Relaxed point defects in CeHfO2N (Pna21)

Each is one defect in a periodic cell, named by the atoms that it adds and removes. Nearby atoms may have rearranged, and its site needn't be the most stable one. Unless it was free, the lattice is the bulk crystal's, which may come from another functional.

One N vacancy (Ce16Hf16N15O32, net moment 0.2 μB), relaxed in r2SCAN:
79
Lattice="-5.8684 5.7803 8.0646 -5.8684 5.7803 -8.0646 -5.8684 -5.7803 -8.0646" pbc="T T T"
Ce -11.471 -0.096 -14.088
O -10.03 -1.671 -12.543
Hf -8.812 0.087 -12.072
Hf -11.746 2.804 -12.078
N -13.45 1.691 -11.666
N -10.517 1.195 -11.649
O -8.622 -0.599 -10.099
Ce -9.061 2.788 -10.061
O -11.569 3.48 -10.095
O -7.547 -4.074 -8.507
O -10.508 1.212 -8.522
O -7.578 1.685 -8.516
Hf -5.908 -2.832 -8.076
Hf -8.784 -0.087 -8.049
Hf -11.706 2.983 -8.039
Hf -14.645 5.691 -8.043
Hf -8.791 5.688 -8.042
N -7.038 -1.169 -7.652
N -15.897 4.105 -7.607
N -10.022 4.094 -7.617
N -12.961 4.565 -7.606
N -7.084 4.602 -7.613
O -5.963 -3.439 -6.087
O -8.968 0.59 -6.069
O -11.917 2.279 -6.067
O -6.05 2.325 -6.065
O -14.832 6.378 -6.062
O -8.985 6.39 -6.069
Ce -8.551 -2.785 -6.023
Ce -11.483 -0.111 -6.036
Ce -5.667 -0.048 -5.977
Ce -14.419 2.993 -6.031
Ce -8.542 2.987 -6.03
Ce -11.487 5.679 -6.026
O -4.172 -1.663 -4.497
O -7.117 -1.234 -4.492
O -10.037 4.111 -4.506
O -12.968 4.557 -4.49
O -7.1 4.569 -4.475
Hf -8.829 0.088 -4.011
Hf -2.952 0.09 -4.009
Hf -11.75 2.801 -4.017
Hf -5.89 2.813 -4.009
Hf -8.83 5.87 -4.015
Hf -11.759 8.577 -4.009
N -10.528 1.187 -3.594
N -4.652 1.203 -3.589
N -13.453 1.696 -3.575
N -7.581 1.686 -3.607
N -10.52 6.985 -3.578
N -13.463 7.486 -3.585
O -8.633 -0.598 -2.034
O -2.754 -0.589 -2.031
Ce -6.123 0.103 -1.998
Ce -9.029 2.789 -2.013
Ce -3.216 2.795 -2.019
O -11.523 3.494 -2.026
O -5.706 3.49 -2.032
O -8.665 5.195 -2.024
Ce -11.982 5.874 -1.972
Ce -6.124 5.879 -2.023
Ce -9.065 8.582 -2.028
O -11.553 9.277 -2.036
O -4.628 1.229 -0.468
O -10.462 1.285 -0.451
O -7.539 1.638 -0.487
O -10.508 6.999 -0.445
O -7.585 7.42 -0.443
Hf -5.863 2.969 0.023
Hf -8.765 5.764 0.007
Hf -11.722 8.777 0.017
N -7.183 4.522 0.446
N -4.168 4.098 0.45
O -6.06 2.289 2
O -9.016 6.33 1.987
Ce -8.545 2.976 2.076
O -4.166 4.102 3.571
O -7.1 4.567 3.574
Ce -6.116 5.88 6.054
